Relaxed structures from a DFT study of the gas-phase abstraction IrCl3 + H → IrCl2 + HCl

They can include metastable forms and fragments. Learned potentials proposed many of the starting structures.

The products' complex (3 Cl, 1 H and 1 Ir atoms, quartet), relaxed in ωB97X-D3(BJ):
5
pbc="F F F"
Ir -0.834 -0.06 -0.712
Cl -0.146 -2.152 -0.412
Cl -1.76 1.868 -1.23
Cl 1.192 0.786 1.107
H 1.549 -0.442 1.247

The reactants' complex (3 Cl, 1 H and 1 Ir atoms, quartet), relaxed in ωB97X-D3(BJ):
5
pbc="F F F"
Ir -0.122 0.036 0.031
Cl -1.171 -1.773 -0.636
Cl 0.236 2.183 0.315
Cl 1.036 -0.802 1.796
H 0.02 0.355 -1.506
